Relaxed surfaces of MnPd12In3Au8 (P3m1)

Miller indices refer to the conventional cell with roughly a = 5.7 Å, c = 14.0 Å. A slab's termination, or an adsorbate's site, needn't be the most stable one. Unless it was free, the lattice is the bulk crystal's, which may come from another functional.

A (0001) slab (8 Au, 3 In, 1 Mn and 12 Pd atoms, net moment 4.9 μB), relaxed in r2SCAN with the first 12 atoms held:
24
Lattice="5.6939 0 0 -2.8469 4.931 0 0 0 25.8474" pbc="T T F"
Au 1.414 0.817 5.937
Au 4.28 0.817 5.937
Au 0 3.287 5.906
Au 2.847 3.298 5.937
Pd -1.411 2.473 8.229
Pd 1.411 2.473 8.229
Pd 0 4.916 8.229
Mn 0 0 8.305
Pd 0 1.639 10.472
In 2.847 1.644 10.455
Pd -1.427 4.111 10.472
Pd 1.427 4.111 10.472
Pd 1.433 0.828 12.745
Pd 4.261 0.828 12.745
Pd 2.847 3.276 12.745
In 0 3.287 12.8
In 0 0 14.95
Pd 2.847 0.011 15.063
Pd 1.433 2.46 15.063
Pd 4.261 2.46 15.063
Au 0 1.642 17.426
Au 2.847 1.644 17.415
Au -1.424 4.11 17.426
Au 1.424 4.11 17.426

A (0001) slab with O added as an adsorbate (24 Au, 9 In, 3 Mn, 1 O and 36 Pd atoms, net moment 14.1 μB), relaxed in r2SCAN with the first 36 atoms held:
73
Lattice="0 9.8621 0 -8.5408 4.931 0 0 0 25.8474" pbc="T T F"
Au -1.414 0.817 5.937
Au -5.694 3.287 5.906
Au -2.847 3.298 5.937
Au 0 3.287 5.906
Au -7.127 5.748 5.937
Au -4.261 5.748 5.937
Au -1.433 5.748 5.937
Au -5.694 8.229 5.937
Au -2.847 8.218 5.906
Au 0 8.229 5.937
Au -7.108 10.679 5.937
Au -4.28 10.679 5.937
Pd -4.283 2.473 8.229
Pd -1.411 2.473 8.229
Pd -5.694 4.916 8.229
Pd 0 4.916 8.229
Pd -7.13 7.404 8.229
Pd -4.257 7.404 8.229
Pd -1.436 7.404 8.229
Pd -2.847 9.847 8.229
Pd -7.104 12.335 8.229
Mn 0 0 8.305
Mn -2.847 4.931 8.305
Mn -5.694 9.862 8.305
In -2.847 1.644 10.455
Pd 0 1.639 10.472
Pd -7.121 4.111 10.472
Pd -4.267 4.111 10.472
Pd -1.427 4.111 10.472
In -5.694 6.575 10.455
Pd -2.847 6.571 10.472
In 0 6.575 10.455
Pd -7.114 9.042 10.472
Pd -4.274 9.042 10.472
Pd -1.42 9.042 10.472
Pd -5.694 11.502 10.472
Pd -2.847 3.273 12.739
Pd -1.41 5.748 12.745
Pd -7.1 5.753 12.748
Pd -4.288 5.753 12.748
Pd -5.694 8.202 12.745
Pd 0 8.204 12.739
Pd -7.126 10.682 12.748
Pd -4.261 10.682 12.748
Pd -1.437 10.679 12.745
In -8.535 8.215 12.806
In -2.853 8.215 12.806
In -5.694 13.146 12.797
In -8.532 4.931 14.935
In -2.856 4.931 14.935
Pd -1.423 2.459 15.04
Pd -1.424 7.39 15.04
In -5.694 9.831 14.966
Pd -7.127 12.315 15.044
Pd -4.261 12.315 15.044
Pd -5.694 4.962 15.088
Pd -7.096 7.402 15.078
Pd -4.291 7.402 15.078
Pd -8.528 9.865 15.092
Pd -2.86 9.865 15.092
Au -2.811 1.648 17.403
Au -4.262 4.022 17.425
Au -1.468 4.093 17.405
Au -8.54 6.551 17.37
Au -2.848 6.551 17.37
Au -0.036 6.579 17.403
Au -1.379 9.024 17.405
Au -5.694 11.463 17.371
Au -7.126 13.884 17.425
Au -5.694 6.354 17.527
Au -7.248 9.091 17.508
Au -4.14 9.091 17.508
O -5.694 8.144 18.619

A (0001) slab with O2H added as an adsorbate (24 Au, 1 H, 9 In, 3 Mn, 2 O and 36 Pd atoms, net moment 14.1 μB), relaxed in r2SCAN with the first 36 atoms held:
75
Lattice="0 9.8621 0 -8.5408 4.931 0 0 0 25.8474" pbc="T T F"
Au -1.414 0.817 5.937
Au -5.694 3.287 5.906
Au -2.847 3.298 5.937
Au 0 3.287 5.906
Au -7.127 5.748 5.937
Au -4.261 5.748 5.937
Au -1.433 5.748 5.937
Au -5.694 8.229 5.937
Au -2.847 8.218 5.906
Au 0 8.229 5.937
Au -7.108 10.679 5.937
Au -4.28 10.679 5.937
Pd -4.283 2.473 8.229
Pd -1.411 2.473 8.229
Pd -5.694 4.916 8.229
Pd 0 4.916 8.229
Pd -7.13 7.404 8.229
Pd -4.257 7.404 8.229
Pd -1.436 7.404 8.229
Pd -2.847 9.847 8.229
Pd -7.104 12.335 8.229
Mn 0 0 8.305
Mn -2.847 4.931 8.305
Mn -5.694 9.862 8.305
In -2.847 1.644 10.455
Pd 0 1.639 10.472
Pd -7.121 4.111 10.472
Pd -4.267 4.111 10.472
Pd -1.427 4.111 10.472
In -5.694 6.575 10.455
Pd -2.847 6.571 10.472
In 0 6.575 10.455
Pd -7.114 9.042 10.472
Pd -4.274 9.042 10.472
Pd -1.42 9.042 10.472
Pd -5.694 11.502 10.472
Pd -2.84 3.275 12.741
Pd -1.417 5.768 12.735
Pd -5.7 8.207 12.741
Pd -7.121 10.699 12.736
Pd -1.429 0.825 12.756
In -5.692 3.292 12.804
In 0.001 3.289 12.797
Pd -7.111 5.757 12.756
Pd -4.292 5.752 12.75
In -2.848 8.222 12.804
Pd -4.247 10.683 12.75
Pd -8.54 13.143 12.753
In -2.849 4.941 14.94
In -5.69 9.871 14.94
Pd -4.262 2.465 15.047
In -8.539 4.931 14.985
Pd -0.001 4.945 15.03
Pd -4.278 7.398 15.047
Pd -1.436 2.472 15.062
Pd -5.712 4.938 15.098
Pd -7.105 7.403 15.062
Pd -1.416 7.402 15.067
Pd -2.824 9.87 15.099
Pd -7.123 12.332 15.069
Au -2.856 1.684 17.418
Au 0.001 1.746 17.388
Au -4.266 4.132 17.422
Au -1.441 4.152 17.421
Au -5.685 6.615 17.416
Au -2.858 6.591 17.415
Au -7.099 9.084 17.42
Au -4.274 9.064 17.417
Au -8.54 11.485 17.383
Au -5.682 11.524 17.419
Au -7.08 4.129 17.451
Au -1.456 9.058 17.453
O -0.015 9.174 19.267
O -8.477 5.615 19.761
H -0.784 0.76 20.223
